Relaxed point defects in OC35Al2Si34 (Pmm2)

Each is one defect in a periodic cell, named by the atoms that it adds and removes. Nearby atoms may have rearranged, and its site needn't be the most stable one. Unless it was free, the lattice is the bulk crystal's, which may come from another functional.

One Si vacancy (Al4C70O2Si67, charge -4), loosely relaxed in r2SCAN:
143
Lattice="0 0 8.7316 9.2519 0 0 0 18.5159 0" pbc="T T T"
C 3.087 3.089 0.003
C 6.174 3.083 0.008
C 9.247 3.073 0.038
C 3.084 6.173 0.001
C 3.083 9.263 0.002
C 3.084 12.342 0.007
C 6.174 12.349 0.011
C 9.246 12.353 0.014
C 9.251 15.434 0.023
Si 4.627 0.007 1.045
Al 1.585 0.006 1.088
Al 7.667 0.007 1.091
Si 1.555 3.126 1.113
Si 4.626 3.117 1.093
Si 7.7 3.117 1.113
Si 1.55 6.225 1.116
Si 4.619 6.216 1.117
Si 7.707 6.202 1.096
Si 1.545 9.216 1.113
Si 4.62 9.219 1.115
Si 7.708 9.239 1.095
Si 1.545 12.312 1.103
Si 4.625 12.318 1.103
Si 7.708 12.322 1.105
Si 1.551 15.407 1.103
Si 4.626 15.414 1.082
Si 7.701 15.408 1.106
C 4.625 1.553 2.143
C 1.415 7.722 2.082
C 4.752 7.719 2.089
C 4.626 16.956 2.14
C 1.528 1.593 2.211
C 7.726 1.595 2.22
C 1.546 4.65 2.186
C 4.625 4.637 2.185
C 7.709 4.65 2.192
C 7.708 7.722 2.215
C 1.544 10.796 2.186
C 4.624 10.799 2.186
C 7.709 10.796 2.194
C 1.544 13.873 2.181
C 4.625 13.885 2.18
C 7.708 13.872 2.19
C 1.528 16.917 2.208
C 7.725 16.918 2.213
Si 0.005 1.669 3.202
Si 0.002 16.866 3.204
Si 3.096 1.55 3.263
Si 6.154 1.555 3.257
Si 0.013 4.669 3.271
Si 3.086 4.7 3.312
Si 6.156 4.663 3.277
Si 0.053 7.718 3.253
Si 6.117 7.717 3.258
Si 3.083 10.736 3.306
Si 0.012 10.771 3.276
Si 6.155 10.771 3.277
Si 0.004 13.868 3.271
Si 3.086 13.877 3.279
Si 6.162 13.869 3.275
Si 3.095 16.971 3.255
Si 6.156 16.972 3.255
O 0.002 18.503 4.246
C 3.124 18.506 4.288
C 6.127 18.514 4.286
C 0.004 3.082 4.388
C 3.089 3.064 4.352
C 6.164 3.092 4.36
C 0.006 6.178 4.381
C 6.163 6.179 4.379
C 0.004 9.256 4.379
C 6.163 9.257 4.38
C 0.003 12.343 4.366
C 6.165 12.34 4.364
C 3.087 12.368 4.357
C 0.002 15.434 4.388
C 3.085 15.431 4.358
C 6.166 15.423 4.361
C 3.085 6.049 4.47
C 3.082 9.387 4.465
Si 4.624 0.005 5.412
Si 4.619 3.113 5.449
Si 1.594 6.189 5.435
Si 4.577 6.181 5.436
Si 7.708 6.189 5.449
Si 1.587 9.249 5.436
Si 4.578 9.249 5.435
Si 7.709 9.25 5.449
Si 4.624 15.415 5.448
Al 1.587 0.007 5.456
Al 7.667 0.006 5.454
Si 1.563 3.125 5.468
Si 7.701 3.116 5.46
Si 1.554 12.314 5.459
Si 4.617 12.321 5.46
Si 7.708 12.322 5.451
Si 1.554 15.408 5.47
Si 7.701 15.408 5.469
C 4.627 1.554 6.513
C 7.71 4.634 6.54
C 7.709 10.811 6.54
C 1.543 13.87 6.55
C 7.709 13.87 6.545
C 4.626 16.956 6.51
C 1.527 1.596 6.58
C 7.726 1.597 6.576
C 1.525 4.635 6.573
C 4.645 4.62 6.573
C 1.541 7.72 6.558
C 4.625 7.718 6.557
C 7.71 7.72 6.553
C 1.523 10.81 6.573
C 4.643 10.812 6.572
C 4.627 13.883 6.55
C 1.527 16.917 6.578
C 7.725 16.917 6.575
Si 3.095 1.558 7.625
Si 6.159 1.556 7.624
Si 0.001 1.672 7.567
Si 6.174 4.639 7.64
Si 9.247 4.641 7.635
Si 3.086 4.651 7.64
Si 0.008 7.718 7.643
Si 3.084 7.718 7.642
Si 6.159 7.717 7.642
Si 3.084 10.782 7.64
Si 6.172 10.795 7.64
Si 9.245 10.797 7.639
Si 0 13.867 7.638
Si 3.086 13.868 7.642
Si 6.168 13.869 7.643
Si 0 16.868 7.571
Si 3.095 16.971 7.621
Si 6.159 16.972 7.621
O 9.251 18.5 8.612
C 6.176 6.158 8.719
C 9.243 6.154 8.727
C 6.176 9.278 8.72
C 9.239 9.281 8.721
C 3.085 15.424 8.725
C 6.168 15.424 8.727
C 3.125 18.513 8.654
C 6.13 18.513 8.651

One Si vacancy (Al4C70O2Si67, charge -2, atomic moments summing to 1.1 μB), relaxed in r2SCAN:
143
Lattice="0 0 8.7316 9.2519 0 0 0 18.5159 0" pbc="T T T"
C -0.001 3.094 0.01
C 0 6.185 -0.001
C 3.086 6.187 0
C 6.165 6.187 0.001
C 0 9.263 0.002
C 3.085 9.26 0.002
C 6.167 9.26 0.002
C 0 12.339 0.008
C 3.086 12.335 0.007
C 6.166 12.335 0.007
C 0 15.432 0.031
C 3.086 15.416 0.009
C 6.165 15.417 0.01
Si 4.625 0.013 1.046
Al 1.56 0.01 1.122
Al 7.688 0.01 1.122
Si 1.544 3.109 1.104
Si 4.625 3.086 1.07
Si 7.707 3.108 1.104
Si 1.543 6.179 1.091
Si 4.625 6.17 1.092
Si 7.708 6.179 1.092
Si 1.543 9.258 1.094
Si 4.626 9.255 1.095
Si 7.708 9.258 1.094
Si 1.544 12.337 1.098
Si 4.625 12.343 1.101
Si 7.707 12.337 1.098
Si 1.548 15.424 1.116
Si 4.625 15.428 1.09
Si 7.703 15.424 1.116
C 1.633 1.63 2.127
C 7.616 1.629 2.127
C 4.624 1.56 2.151
C 4.626 4.636 2.178
C 1.542 4.668 2.177
C 7.708 4.667 2.176
C 1.542 7.729 2.181
C 4.626 7.721 2.185
C 7.71 7.729 2.18
C 1.542 10.796 2.186
C 4.626 10.798 2.188
C 7.709 10.796 2.186
C 1.542 13.86 2.188
C 4.626 13.878 2.191
C 7.709 13.861 2.188
C 1.515 16.904 2.234
C 7.735 16.905 2.235
C 4.625 16.959 2.151
Si 3.067 1.555 3.257
Si 6.182 1.556 3.257
Si -0.001 4.612 3.27
Si 3.079 4.625 3.27
Si 6.172 4.624 3.27
Si 0 7.718 3.274
Si 3.082 7.713 3.274
Si 6.169 7.713 3.274
Si 0 10.796 3.279
Si 3.083 10.799 3.28
Si 6.168 10.799 3.28
Si 0 13.868 3.283
Si 3.082 13.887 3.282
Si 6.169 13.887 3.282
Si 9.251 16.892 3.281
Si 3.089 16.983 3.263
Si 6.16 16.983 3.263
C 3.118 0.001 4.298
C 6.132 0.002 4.297
C 3.088 3.101 4.37
C 6.162 3.1 4.372
C 9.251 3.211 4.43
C 0 6.198 4.357
C 3.085 6.182 4.361
C 6.167 6.181 4.361
C 0 9.262 4.367
C 3.084 9.259 4.367
C 6.168 9.259 4.367
C -0.001 12.327 4.372
C 3.085 12.337 4.372
C 6.167 12.337 4.372
C 0 15.38 4.395
C 3.086 15.419 4.37
C 6.165 15.42 4.37
O -0.001 18.197 4.397
Si 4.625 0.004 5.406
Si 1.523 3.093 5.43
Si 4.624 3.098 5.445
Si 7.727 3.093 5.43
Al 1.525 18.505 5.407
Al 7.725 18.505 5.406
Si 1.538 6.174 5.45
Si 4.626 6.171 5.452
Si 7.713 6.174 5.451
Si 1.541 9.256 5.459
Si 4.626 9.257 5.459
Si 7.71 9.256 5.459
Si 1.542 12.334 5.464
Si 4.626 12.344 5.465
Si 7.709 12.334 5.464
Si 1.546 15.412 5.475
Si 4.625 15.429 5.454
Si 7.705 15.412 5.475
C 4.625 1.558 6.511
C 4.625 4.649 6.545
C 1.547 4.656 6.547
C 7.704 4.657 6.549
C 1.543 7.724 6.549
C 4.626 7.722 6.546
C 7.709 7.724 6.548
C 4.625 16.955 6.52
C 1.519 1.59 6.566
C 7.73 1.589 6.565
C 1.543 10.795 6.554
C 4.626 10.799 6.552
C 7.708 10.794 6.554
C 1.545 13.858 6.559
C 4.626 13.879 6.556
C 7.707 13.859 6.559
C 1.531 16.906 6.593
C 7.719 16.907 6.593
Si 3.084 1.546 7.617
Si 6.166 1.546 7.617
Si 9.25 1.653 7.561
Si -0.001 4.637 7.627
Si 3.083 4.637 7.631
Si 6.168 4.637 7.631
Si 0 7.716 7.637
Si 3.085 7.714 7.639
Si 6.167 7.714 7.64
Si 0 10.8 7.642
Si 3.085 10.799 7.645
Si 6.166 10.799 7.645
Si 0 13.882 7.645
Si 9.251 16.887 7.582
Si 3.088 16.973 7.629
Si 6.162 16.973 7.629
Si 3.084 13.885 7.65
Si 6.167 13.885 7.651
O -0.001 18.494 8.599
C 3.088 3.109 8.709
C 6.162 3.107 8.708
C 3.115 18.512 8.659
C 6.135 18.512 8.659

One Si vacancy (Al4C70O2Si67, charge -3, atomic moments summing to 0.5 μB), loosely relaxed in r2SCAN:
143
Lattice="0 0 8.7316 9.2519 0 0 0 18.5159 0" pbc="T T T"
C 0 3.096 0.012
C 0 6.185 0.006
C 3.09 6.191 0.011
C 6.162 6.19 0.011
C 0 9.263 0.003
C 3.086 9.262 0.004
C 6.167 9.262 0.004
C 0 12.34 0.006
C 3.086 12.336 0.005
C 6.166 12.335 0.006
C 0 15.435 0.026
C 3.086 15.416 0.002
C 6.165 15.417 0.003
Si 4.624 0.017 1.041
Al 1.574 0.024 1.113
Al 7.68 0.021 1.113
Si 1.546 3.078 1.116
Si 4.624 3.085 1.073
Si 7.707 3.086 1.113
Si 1.542 6.166 1.101
Si 4.625 6.167 1.102
Si 7.709 6.167 1.101
Si 1.543 9.253 1.096
Si 4.626 9.253 1.098
Si 7.71 9.254 1.096
Si 1.544 12.338 1.097
Si 4.626 12.344 1.1
Si 7.708 12.338 1.098
Si 1.549 15.429 1.111
Si 4.625 15.433 1.086
Si 7.702 15.429 1.111
C 1.624 1.609 2.121
C 7.618 1.612 2.12
C 4.625 16.957 2.149
C 4.626 1.558 2.154
C 4.625 4.637 2.187
C 1.539 4.657 2.182
C 7.712 4.659 2.184
C 1.542 7.729 2.184
C 4.626 7.725 2.192
C 7.71 7.729 2.184
C 1.543 10.796 2.185
C 4.626 10.799 2.189
C 7.709 10.797 2.186
C 1.542 13.86 2.184
C 4.626 13.878 2.188
C 7.71 13.861 2.184
C 1.516 16.905 2.226
C 7.733 16.905 2.227
Si 3.041 1.557 3.236
Si 6.203 1.558 3.244
Si 0 4.578 3.304
Si 3.072 4.615 3.273
Si 6.178 4.617 3.274
Si 0.001 7.713 3.279
Si 3.081 7.708 3.278
Si 6.171 7.709 3.278
Si 0 10.797 3.279
Si 3.083 10.798 3.281
Si 6.168 10.798 3.281
Si 0 13.872 3.28
Si 3.082 13.889 3.278
Si 6.17 13.889 3.278
Si -0.001 16.904 3.272
Si 3.087 16.989 3.258
Si 6.162 16.989 3.258
C 3.117 0.002 4.293
C 6.133 0.001 4.293
C 3.08 3.098 4.372
C 6.168 3.1 4.374
C 0.001 6.206 4.358
C 3.083 6.183 4.365
C 6.17 6.184 4.365
C 0 9.268 4.368
C 3.083 9.26 4.37
C 6.169 9.261 4.371
C 0 12.33 4.371
C 3.084 12.337 4.371
C 6.168 12.337 4.371
C 0 15.384 4.387
C 3.084 15.416 4.364
C 6.167 15.417 4.365
O 9.25 18.19 4.4
C 9.247 3.204 4.457
Al 1.522 0.008 5.4
Si 4.624 0.013 5.396
Al 7.727 0.009 5.401
Si 1.495 3.106 5.429
Si 4.623 3.095 5.437
Si 7.752 3.108 5.432
Si 4.625 15.43 5.445
Si 1.535 6.167 5.457
Si 4.626 6.167 5.452
Si 7.718 6.167 5.457
Si 1.54 9.254 5.462
Si 4.626 9.253 5.462
Si 7.712 9.254 5.462
Si 1.542 12.336 5.463
Si 4.626 12.344 5.464
Si 7.71 12.337 5.464
Si 1.545 15.42 5.47
Si 7.706 15.42 5.47
C 4.624 1.559 6.511
C 4.627 4.652 6.542
C 4.626 16.95 6.504
C 1.52 1.594 6.572
C 7.728 1.593 6.573
C 1.561 4.666 6.567
C 7.69 4.667 6.569
C 1.543 7.726 6.552
C 4.626 7.722 6.55
C 7.709 7.727 6.552
C 1.543 10.796 6.554
C 4.626 10.799 6.552
C 7.709 10.796 6.554
C 1.544 13.861 6.555
C 4.626 13.877 6.553
C 7.708 13.862 6.556
C 1.531 16.91 6.586
C 7.719 16.91 6.587
Si 6.166 1.55 7.616
Si 3.081 1.55 7.617
Si 9.251 1.665 7.558
Si 0 4.634 7.629
Si 3.088 4.636 7.637
Si 6.163 4.637 7.638
Si 0 7.709 7.642
Si 3.084 7.709 7.645
Si 6.168 7.709 7.645
Si 0 10.799 7.644
Si 3.085 10.798 7.646
Si 6.167 10.798 7.646
Si 0 13.888 7.644
Si 3.084 13.887 7.647
Si 6.167 13.888 7.648
Si -0.001 16.902 7.58
Si 3.093 16.977 7.616
Si 6.157 16.979 7.617
C 3.123 18.501 8.644
C 6.128 18.505 8.647
O 9.251 18.478 8.594
C 3.092 3.113 8.709
C 6.158 3.11 8.711

One Si vacancy (Al4C70O2Si67, charge -1, atomic moments summing to 0.5 μB), loosely relaxed in r2SCAN:
143
Lattice="0 0 8.7316 9.2519 0 0 0 18.5159 0" pbc="T T T"
C 9.251 3.096 0.011
C 9.25 6.188 0
C -0.001 9.263 0.002
C 3.084 9.26 0
C 6.166 9.262 0
C 0 12.338 0.009
C 3.086 12.333 0.007
C 6.167 12.335 0.007
C 0.001 15.429 0.038
C 3.086 15.413 0.012
C 6.168 15.416 0.012
Si 4.629 0 1.041
Si 1.55 3.121 1.086
Si 4.625 3.088 1.066
Si 7.705 3.13 1.089
Si 1.543 6.188 1.088
Si 4.622 6.174 1.088
Si 7.703 6.193 1.087
Si 1.543 9.262 1.092
Si 4.625 9.259 1.092
Si 7.707 9.263 1.092
Si 1.545 12.335 1.098
Si 4.626 12.342 1.099
Si 7.707 12.337 1.098
Si 1.55 15.415 1.119
Si 4.627 15.422 1.092
Si 7.703 15.418 1.12
Al 1.569 18.493 1.101
Al 7.699 18.504 1.114
C 1.669 1.616 2.09
C 4.63 1.557 2.136
C 7.602 1.635 2.119
C 4.622 4.633 2.173
C 1.541 4.663 2.171
C 7.702 4.67 2.171
C 1.541 7.728 2.18
C 4.624 7.719 2.18
C 7.708 7.731 2.179
C 1.542 10.795 2.186
C 4.626 10.797 2.187
C 7.71 10.797 2.186
C 1.543 13.858 2.191
C 4.627 13.876 2.191
C 7.711 13.861 2.191
C 1.515 16.903 2.239
C 7.74 16.907 2.24
C 4.627 16.959 2.152
Si 9.246 4.661 3.247
Si 3.083 1.542 3.266
Si 6.169 1.55 3.275
Si 3.079 4.629 3.266
Si 6.163 4.633 3.267
Si 3.083 7.718 3.271
Si 6.166 7.72 3.271
Si 9.25 7.727 3.269
Si -0.001 10.797 3.277
Si 3.084 10.8 3.277
Si 6.167 10.801 3.277
Si 0.001 13.866 3.285
Si 3.084 13.882 3.282
Si 6.169 13.883 3.282
Si 0.002 16.889 3.29
Si 3.092 16.974 3.264
Si 6.162 16.976 3.264
C 3.12 -0.002 4.3
C 6.136 0.001 4.3
C 3.084 3.094 4.362
C 6.156 3.1 4.366
C 3.082 6.18 4.357
C 6.165 6.182 4.358
C 9.249 6.203 4.366
C -0.001 9.261 4.367
C 3.083 9.259 4.365
C 6.167 9.26 4.366
C 0 12.326 4.374
C 3.084 12.335 4.372
C 6.168 12.336 4.372
C 0.001 15.382 4.399
C 3.086 15.417 4.371
C 6.168 15.419 4.37
O 0.002 18.217 4.395
C 9.234 3.292 4.485
Si 4.619 3.094 5.448
Si 4.623 6.179 5.449
Al 1.531 18.484 5.419
Si 4.627 18.512 5.412
Al 7.725 18.489 5.418
Si 1.554 3.09 5.459
Si 7.681 3.101 5.47
Si 1.542 6.188 5.451
Si 7.704 6.191 5.453
Si 1.542 9.26 5.457
Si 4.625 9.26 5.457
Si 7.708 9.261 5.457
Si 1.543 12.332 5.463
Si 4.626 12.343 5.463
Si 7.708 12.334 5.464
Si 1.549 15.402 5.476
Si 4.627 15.421 5.453
Si 7.705 15.405 5.476
C 4.626 1.556 6.511
C 4.623 4.647 6.536
C 1.537 4.662 6.545
C 1.542 7.727 6.549
C 4.624 7.722 6.544
C 4.629 16.951 6.519
C 1.516 1.582 6.568
C 7.732 1.585 6.569
C 7.703 4.67 6.553
C 7.707 7.729 6.55
C 1.543 10.794 6.553
C 4.626 10.798 6.55
C 7.709 10.795 6.553
C 1.545 13.856 6.561
C 4.627 13.877 6.557
C 7.708 13.858 6.561
C 1.534 16.898 6.599
C 7.721 16.901 6.598
Si 3.089 1.536 7.616
Si 6.163 1.538 7.619
Si 9.25 1.645 7.569
Si 3.086 4.639 7.627
Si 6.158 4.642 7.631
Si 9.248 4.648 7.632
Si 3.085 7.72 7.638
Si 6.163 7.722 7.638
Si 9.251 7.723 7.637
Si 0 10.801 7.641
Si 3.085 10.8 7.643
Si 6.166 10.801 7.643
Si 0 13.877 7.647
Si 0.001 16.867 7.581
Si 3.095 16.959 7.628
Si 6.163 16.963 7.631
Si 3.086 13.88 7.651
Si 6.167 13.882 7.651
O 0.001 18.5 8.607
C 3.091 3.104 8.701
C 6.162 3.104 8.706
C 3.081 6.183 8.725
C 6.163 6.187 8.728
C 3.123 18.505 8.654
C 6.142 18.512 8.663

One interstitial O atom (Al4C70O3Si68, charge -2), relaxed in r2SCAN:
145
Lattice="0 0 8.7316 9.2519 0 0 0 18.5159 0" pbc="T T T"
C -0.001 3.079 0.029
C 0 6.18 0.001
C 3.083 6.186 0.002
C 6.169 6.187 0.004
C 3.083 9.257 0.002
C 6.168 9.257 0.002
C 0 12.335 0.001
C 3.083 12.329 0.002
C 6.169 12.328 0.003
C -0.001 15.436 0.028
Si 4.626 0 1.057
Si 1.578 3.133 1.097
Si 4.625 3.094 1.081
Si 7.672 3.133 1.097
Si 1.541 6.189 1.095
Si 4.625 6.172 1.095
Si 7.71 6.189 1.096
Si 1.54 9.257 1.093
Si 4.625 9.257 1.094
Si 7.711 9.257 1.094
Si 1.541 12.325 1.095
Si 4.625 12.342 1.095
Si 7.71 12.325 1.096
Si 1.579 15.381 1.094
Si 4.625 15.42 1.08
Si 7.672 15.38 1.095
Al 1.565 -0.001 1.209
Al 7.684 -0.001 1.209
C 4.625 1.567 2.154
C 1.638 1.73 2.221
C 7.612 1.73 2.222
C 4.626 4.641 2.188
C 1.544 4.681 2.183
C 7.707 4.681 2.184
C 1.541 7.729 2.184
C 4.626 7.72 2.185
C 7.71 7.729 2.184
C 1.541 10.785 2.184
C 4.626 10.795 2.185
C 7.71 10.785 2.184
C 1.544 13.833 2.182
C 7.707 13.833 2.182
C 4.626 13.874 2.188
C 1.64 16.783 2.219
C 7.61 16.783 2.22
C 4.625 16.948 2.153
O 9.25 18.513 2.181
Si 9.251 1.54 3.096
Si 9.251 16.97 3.088
Si 3.112 1.574 3.269
Si 6.137 1.574 3.269
Si 0 4.615 3.27
Si 3.082 4.632 3.282
Si 6.168 4.632 3.282
Si 0 7.714 3.275
Si 3.082 7.717 3.276
Si 6.169 7.717 3.277
Si 0 10.801 3.274
Si 3.082 10.798 3.276
Si 6.168 10.798 3.277
Si 0 13.9 3.269
Si 3.082 13.882 3.281
Si 6.168 13.882 3.282
Si 3.113 16.941 3.268
Si 6.137 16.941 3.269
C 3.12 -0.001 4.291
C 6.13 -0.001 4.29
C -0.001 3.049 4.363
C 3.101 3.114 4.391
C 6.15 3.114 4.392
C -0.001 6.174 4.366
C 3.084 6.187 4.369
C 6.167 6.187 4.37
C -0.001 9.258 4.369
C 3.085 9.257 4.368
C 6.167 9.257 4.369
C -0.001 12.341 4.366
C 3.084 12.328 4.369
C 6.167 12.328 4.37
C 3.101 15.401 4.39
C 6.149 15.401 4.391
C 0 15.467 4.361
O 9.251 0.007 4.452
Si 4.625 -0.001 5.413
Al 1.574 0.001 5.471
Al 7.676 0.001 5.472
Si 1.542 3.089 5.455
Si 4.625 3.103 5.475
Si 7.709 3.089 5.456
Si 1.54 6.175 5.458
Si 4.626 6.178 5.459
Si 7.711 6.175 5.459
Si 1.542 9.257 5.459
Si 4.626 9.257 5.461
Si 7.709 9.257 5.459
Si 1.54 12.339 5.458
Si 4.625 12.336 5.459
Si 7.711 12.34 5.459
Si 1.542 15.427 5.454
Si 4.625 15.412 5.474
Si 7.709 15.427 5.455
C 4.625 1.559 6.528
C 1.54 4.652 6.546
C 7.711 4.651 6.547
C 1.542 7.722 6.548
C 7.709 7.722 6.549
C 1.542 10.793 6.549
C 7.709 10.793 6.549
C 1.54 13.864 6.545
C 7.712 13.864 6.545
C 4.625 16.956 6.528
C 1.535 1.612 6.589
C 7.715 1.612 6.589
C 4.626 4.66 6.555
C 4.626 7.723 6.551
C 4.626 10.792 6.551
C 4.626 13.855 6.554
C 1.535 16.904 6.587
C 7.716 16.904 6.588
Si 3.087 1.541 7.64
Si 6.163 1.541 7.641
Si 9.251 1.607 7.577
Si 0 4.626 7.638
Si 3.085 4.639 7.635
Si 6.166 4.639 7.635
Si 0 7.714 7.638
Si 3.084 7.716 7.642
Si 6.167 7.716 7.643
Si 0 10.801 7.638
Si 3.084 10.798 7.642
Si 6.167 10.798 7.643
Si 0 13.889 7.637
Si 3.085 13.875 7.633
Si 6.166 13.875 7.634
Si -0.001 16.908 7.576
Si 3.087 16.974 7.639
Si 6.163 16.974 7.639
O -0.001 -0.001 8.45
C 3.102 -0.001 8.684
C 6.149 -0.001 8.683
C 3.097 3.118 8.715
C 6.153 3.118 8.716
C -0.001 9.257 8.73
C 3.098 15.397 8.714
C 6.153 15.397 8.714

One interstitial C atom (Al4C71O2Si68, charge +2), loosely relaxed in r2SCAN:
145
Lattice="0 0 8.7316 9.2519 0 0 0 18.5159 0" pbc="T T T"
C 0.023 3.102 0.004
C 6.203 3.102 0.002
C 3.078 12.342 0.007
C 6.161 12.335 0.009
C 9.246 12.338 0.009
C 3.068 15.427 0.014
C 6.143 15.41 0.019
C 9.235 15.423 0.043
Si 1.654 3.359 0.862
Al 1.538 18.325 0.947
Si 4.658 3.143 1.058
Si 7.731 3.121 1.115
Si 1.562 6.236 1.07
Si 4.643 6.204 1.083
Si 7.723 6.2 1.086
Si 1.548 9.273 1.084
Si 4.632 9.27 1.086
Si 7.716 9.266 1.085
Si 1.538 12.325 1.093
Si 4.619 12.336 1.097
Si 7.701 12.326 1.096
Si 1.534 15.372 1.11
Si 4.609 15.405 1.099
Si 7.677 15.391 1.114
Si 4.624 18.504 1.051
Al 7.644 18.495 1.1
C 1.849 1.807 1.782
C 4.628 1.575 2.127
C 7.706 1.584 2.226
C 1.571 4.666 2.166
C 4.645 4.65 2.175
C 7.728 4.651 2.178
C 1.555 7.735 2.18
C 4.637 7.729 2.177
C 7.724 7.727 2.174
C 1.542 10.798 2.187
C 4.626 10.801 2.185
C 7.71 10.795 2.185
C 1.531 13.858 2.198
C 4.612 13.878 2.194
C 7.697 13.861 2.194
C 7.704 16.909 2.227
C 4.606 16.962 2.156
C 1.497 16.901 2.252
C 1.271 1.135 2.659
Si 9.204 16.809 3.233
Si 6.143 1.552 3.278
Si 0.009 4.637 3.253
Si 3.114 4.664 3.262
Si 6.186 4.659 3.268
Si 0.009 7.728 3.263
Si 3.099 7.737 3.267
Si 6.182 7.738 3.261
Si 3.086 10.801 3.274
Si 6.167 10.802 3.273
Si 9.251 10.795 3.272
Si 3.076 13.866 3.285
Si 6.154 13.868 3.282
Si 9.237 13.85 3.28
Si 3.089 16.946 3.274
Si 6.135 16.956 3.273
Si 3.28 1.549 3.391
Si 8.98 1.516 3.494
C 6.1 0.002 4.299
C 0.019 6.167 4.349
C 6.191 6.195 4.346
C 3.106 18.501 4.318
C 3.09 3.106 4.36
C 6.173 3.104 4.359
C 9.247 3.078 4.413
C 3.103 6.187 4.354
C 0.005 9.257 4.365
C 3.091 9.264 4.365
C 6.174 9.264 4.363
C 3.079 12.337 4.374
C 6.161 12.338 4.373
C 9.245 12.332 4.377
C 3.07 15.419 4.374
C 6.147 15.419 4.372
C 9.231 15.412 4.413
O 9.109 18.471 4.398
Si 1.559 6.206 5.436
Si 4.657 6.213 5.431
Si 7.724 6.204 5.439
Si 4.627 18.506 5.449
Si 1.558 3.112 5.479
Si 4.652 3.125 5.459
Si 7.683 3.124 5.497
Si 1.548 9.267 5.451
Si 4.634 9.272 5.452
Si 7.714 9.265 5.452
Si 1.539 12.325 5.461
Si 4.62 12.337 5.463
Si 7.699 12.323 5.462
Si 1.539 15.389 5.476
Si 4.611 15.405 5.458
Si 7.671 15.383 5.48
Al 1.555 18.501 5.498
Al 7.581 18.473 5.546
C 4.639 1.569 6.509
C 1.564 4.667 6.527
C 4.673 4.676 6.51
C 7.721 4.667 6.542
C 1.553 7.727 6.539
C 4.641 7.731 6.54
C 7.721 7.724 6.54
C 4.61 16.953 6.528
C 1.53 1.606 6.584
C 7.721 1.602 6.596
C 1.542 10.797 6.551
C 4.627 10.803 6.551
C 7.709 10.794 6.551
C 1.533 13.862 6.557
C 4.614 13.88 6.56
C 7.694 13.856 6.56
C 1.505 16.905 6.598
C 7.683 16.88 6.615
Si 3.114 1.582 7.601
Si 6.158 1.555 7.645
Si 0.003 1.653 7.573
Si 0.011 4.687 7.603
Si 3.144 4.715 7.566
Si 6.19 4.662 7.639
Si 0.01 7.738 7.625
Si 3.098 7.747 7.625
Si 6.18 7.733 7.632
Si -0.001 10.798 7.635
Si 3.085 10.805 7.638
Si 6.167 10.799 7.641
Si 3.073 13.871 7.647
Si 9.24 13.853 7.638
Si 9.218 16.804 7.56
Si 3.083 16.95 7.626
Si 6.153 13.866 7.652
Si 6.131 16.942 7.659
C 3.129 0.028 8.648
O 9.24 0.026 8.631
C 3.183 3.187 8.612
C 6.115 -0.001 8.662
C 0.016 6.188 8.724
C 3.104 6.204 8.715
C 6.184 6.188 8.729
C 0.006 9.263 8.729
C 3.09 9.27 8.728
C 6.174 9.261 8.73
